Relaxed structures: Fm-3m ScAs(100) on I41/amd ThCl4(001)

9 cells of ScAs(100) on 2 of ThCl4(001), with [01-1] along [1-10]; the film is strained by +3.6% and +3.6% in the plane and −1.3% along its normal. The learned potential PET-MAD placed the film on the substrate, for up to three pairs of terminations. DFT then relaxed up to 6 Å on each side of the interface, with the rest of the substrate held and the rest of the film rigid, and the same atoms of each slab alone.

The interface (45 As, 80 Cl, 45 Sc and 20 Th atoms), relaxed in r2SCAN+rVV10:
190
Lattice="8.5036 8.5036 0 -8.5036 8.5036 0 0 0 44.8" pbc="T T F"
Cl -0.002 1.63 6.823
Cl 0.003 6.864 6.821
Cl -0.002 10.133 6.823
Cl 0.003 15.367 6.821
Cl -2.486 4.25 7.163
Cl 2.481 4.263 7.169
Cl -2.486 12.753 7.163
Cl 2.481 12.766 7.169
Th -0.003 4.249 7.783
Th -0.003 12.753 7.783
Cl -5.832 8.506 8.552
Cl -2.664 8.494 8.553
Cl 2.672 8.506 8.552
Cl 5.839 8.494 8.553
Th -8.5 8.5 9.165
Th 0.004 8.5 9.165
Cl 0.002 2.592 9.996
Cl -0.003 5.904 9.996
Cl 0.002 11.096 9.996
Cl -0.003 14.408 9.996
Cl -4.263 5.819 10.408
Cl 4.24 5.818 10.408
Cl -4.248 11.18 10.4
Cl 4.256 11.18 10.4
Th -4.25 8.503 10.993
Th 4.254 8.503 10.993
Cl -6.897 8.503 11.604
Cl -1.603 8.506 11.604
Cl 1.607 8.503 11.604
Cl 6.9 8.506 11.604
Cl -1.587 4.252 12.313
Cl 1.587 4.252 12.313
Cl -1.587 12.755 12.313
Cl 1.587 12.755 12.313
Th -4.252 4.252 12.885
Th 4.252 4.252 12.885
Cl -4.252 6.916 13.457
Cl 4.252 6.916 13.457
Cl -4.252 10.091 13.457
Cl 4.252 10.091 13.457
Cl 0 1.587 14.184
Cl 0 6.916 14.184
Cl 0 10.091 14.184
Cl 0 15.42 14.184
Th 0 4.252 14.756
Th 0 12.755 14.756
Cl -2.664 4.252 15.328
Cl 2.664 4.252 15.328
Cl -2.664 12.755 15.328
Cl 2.664 12.755 15.328
Cl -5.839 8.504 16.056
Cl -2.664 8.504 16.056
Cl 2.664 8.504 16.056
Cl 5.839 8.504 16.056
Th 0 0 16.628
Th 0 8.504 16.628
Cl 0 2.664 17.2
Cl 0 5.839 17.2
Cl 0 11.168 17.2
Cl 0 14.343 17.2
Cl -4.252 5.839 17.927
Cl 4.252 5.839 17.927
Cl -4.252 11.168 17.927
Cl 4.252 11.168 17.927
Th -4.252 8.504 18.499
Th 4.252 8.504 18.499
Cl -6.916 8.504 19.071
Cl -1.587 8.504 19.071
Cl 1.587 8.504 19.071
Cl 6.916 8.504 19.071
Cl 1.622 4.296 19.767
Cl -1.539 4.403 19.791
Cl 1.627 12.784 19.775
Cl -1.552 12.271 19.903
Th 4.287 4.312 20.392
Th 4.298 12.707 20.37
Cl 4.227 6.993 20.919
Cl 4.186 10.039 20.919
Cl -4.789 10.21 20.915
Cl -4.304 6.893 20.962
Cl 0.255 1.554 21.732
Cl 0.166 6.881 21.697
Cl 0.369 15.374 21.739
Cl 0.74 10.104 21.904
Th 0.078 4.223 22.161
Th 0.108 12.693 22.203
Cl -2.418 9.128 22.454
Cl -2.543 3.654 22.727
Cl -2.541 13.313 22.737
Cl 2.758 4.611 22.785
Cl 2.849 12.665 22.776
Th -0.538 8.486 24.027
Th -7.466 8.45 24.121
Cl -4.803 8.239 24.403
Cl -0.879 5.706 24.512
Cl 6.919 8.438 24.542
Cl 0.98 2.71 24.6
Cl 2.039 8.349 24.598
Cl -0.786 11.274 24.558
Cl 0.855 14.2 24.645
As -1.357 8.436 26.897
As -7.169 8.431 27.023
Sc -4.305 8.412 27.048
As -1.456 2.779 27.138
As -4.242 5.573 27.067
As 1.494 5.586 27.146
As 1.51 11.25 27.149
As -4.243 11.255 27.053
Sc 1.426 2.872 27.208
Sc -1.407 5.516 27.172
Sc 1.621 8.415 27.214
As 4.301 8.419 27.165
Sc 6.976 8.424 27.184
Sc -1.417 11.336 27.181
Sc 1.433 13.967 27.214
As -1.469 14.072 27.156
Sc 4.278 5.552 27.287
Sc 4.284 11.285 27.288
As 1.43 2.731 29.849
Sc -1.401 2.754 29.833
Sc -4.234 5.611 29.805
As -1.401 5.618 29.831
Sc 1.431 5.592 29.837
Sc -7.092 8.421 29.825
As -4.242 8.418 29.763
Sc -1.396 8.422 29.796
As 7.114 8.422 29.849
Sc -4.237 11.226 29.802
As -1.401 11.224 29.835
Sc 1.434 11.244 29.838
Sc -1.403 14.087 29.838
As 4.267 5.574 29.886
As 1.42 8.419 29.851
Sc 4.284 8.419 29.864
As 4.273 11.261 29.887
As 1.43 14.107 29.851
As -1.403 2.75 32.539
Sc 1.431 2.75 32.539
As -4.237 5.585 32.539
Sc -1.403 5.585 32.539
As 1.431 5.585 32.539
Sc 4.266 5.585 32.539
As -7.072 8.419 32.539
Sc -4.237 8.419 32.539
As -1.403 8.419 32.539
Sc 1.432 8.419 32.539
As 4.266 8.419 32.539
Sc 7.101 8.419 32.539
As -4.237 11.254 32.539
Sc -1.403 11.254 32.539
As 1.431 11.254 32.539
Sc 4.266 11.254 32.539
As -1.403 14.088 32.539
Sc 1.431 14.088 32.539
Sc -1.401 2.754 35.249
As 1.429 2.752 35.22
Sc -4.236 5.589 35.249
As -1.406 5.586 35.22
Sc 1.433 5.589 35.249
As 4.263 5.586 35.22
Sc -7.07 8.423 35.249
As -4.24 8.421 35.22
Sc -1.401 8.423 35.249
As 1.429 8.421 35.22
Sc 4.268 8.423 35.249
As 7.098 8.421 35.22
Sc -4.236 11.258 35.249
As -1.406 11.255 35.22
Sc 1.433 11.258 35.249
As 4.263 11.255 35.22
Sc -1.401 14.092 35.249
As 1.429 14.09 35.22
Sc 1.429 2.758 37.824
Sc -1.406 5.592 37.824
Sc 4.263 5.592 37.824
Sc -4.24 8.427 37.824
Sc 1.429 8.427 37.824
Sc 7.098 8.427 37.824
Sc -1.406 11.261 37.824
Sc 4.263 11.261 37.824
Sc 1.429 14.096 37.824
As -1.404 2.754 37.995
As -4.238 5.589 37.995
As 1.431 5.589 37.995
As -7.073 8.423 37.995
As -1.404 8.423 37.995
As 4.266 8.423 37.995
As -4.238 11.258 37.995
As 1.431 11.258 37.995
As -1.404 14.092 37.995

The strained slab of Fm-3m ScAs(100) alone (45 As and 45 Sc atoms), relaxed in r2SCAN+rVV10:
90
Lattice="8.5036 8.5036 0 -8.5036 8.5036 0 0 0 24" pbc="T T F"
As -1.384 2.736 6.543
As -4.217 5.571 6.544
As 1.451 5.57 6.543
As -7.051 8.405 6.543
As -1.383 8.406 6.543
As 4.286 8.404 6.543
As -4.217 11.24 6.543
As 1.453 11.24 6.543
As -1.382 14.074 6.543
Sc 1.448 2.741 6.716
Sc -1.385 5.577 6.716
Sc 4.283 5.576 6.716
Sc -4.22 8.411 6.716
Sc 1.451 8.409 6.716
Sc 7.12 8.407 6.716
Sc -1.386 11.245 6.716
Sc 4.288 11.246 6.716
Sc 1.45 14.076 6.715
Sc -1.383 2.734 9.287
As 1.451 2.735 9.319
Sc -4.219 5.568 9.287
As -1.384 5.569 9.319
Sc 1.45 5.57 9.287
As 4.286 5.57 9.32
Sc -7.052 8.403 9.287
As -4.218 8.404 9.32
Sc -1.384 8.404 9.286
As 1.45 8.404 9.319
Sc 4.285 8.401 9.286
As 7.121 8.404 9.319
Sc -4.218 11.239 9.287
As -1.384 11.238 9.32
Sc 1.452 11.238 9.288
As 4.285 11.238 9.319
Sc -1.381 14.073 9.287
As 1.451 14.073 9.319
As -1.38 2.733 12.001
Sc 1.454 2.733 12.001
As -4.215 5.568 12.001
Sc -1.38 5.568 12.001
As 1.454 5.568 12.001
Sc 4.289 5.568 12.001
As -7.049 8.402 12.001
Sc -4.215 8.402 12.001
As -1.38 8.402 12.001
Sc 1.454 8.402 12.001
As 4.289 8.402 12.001
Sc 7.123 8.402 12.001
As -4.215 11.237 12.001
Sc -1.38 11.237 12.001
As 1.454 11.237 12.001
Sc 4.289 11.237 12.001
As -1.38 14.071 12.001
Sc 1.454 14.071 12.001
Sc -1.378 2.737 14.711
As 1.451 2.735 14.682
Sc -4.213 5.571 14.711
As -1.383 5.569 14.682
Sc 1.456 5.572 14.711
As 4.286 5.569 14.682
Sc -7.047 8.406 14.711
As -4.218 8.404 14.682
Sc -1.378 8.406 14.711
As 1.451 8.404 14.682
Sc 4.291 8.406 14.711
As 7.121 8.404 14.682
Sc -4.213 11.241 14.711
As -1.383 11.238 14.682
Sc 1.456 11.241 14.711
As 4.286 11.238 14.682
Sc -1.378 14.075 14.711
As 1.451 14.073 14.682
Sc 1.451 2.74 17.285
Sc -1.383 5.575 17.285
Sc 4.286 5.575 17.285
Sc -4.218 8.409 17.285
Sc 1.451 8.409 17.285
Sc 7.12 8.409 17.285
Sc -1.383 11.244 17.285
Sc 4.286 11.244 17.285
Sc 1.451 14.078 17.285
As -1.381 2.737 17.457
As -4.215 5.571 17.457
As 1.454 5.571 17.457
As -7.05 8.406 17.457
As -1.381 8.406 17.457
As 4.288 8.406 17.457
As -4.215 11.241 17.457
As 1.454 11.241 17.457
As -1.381 14.075 17.457
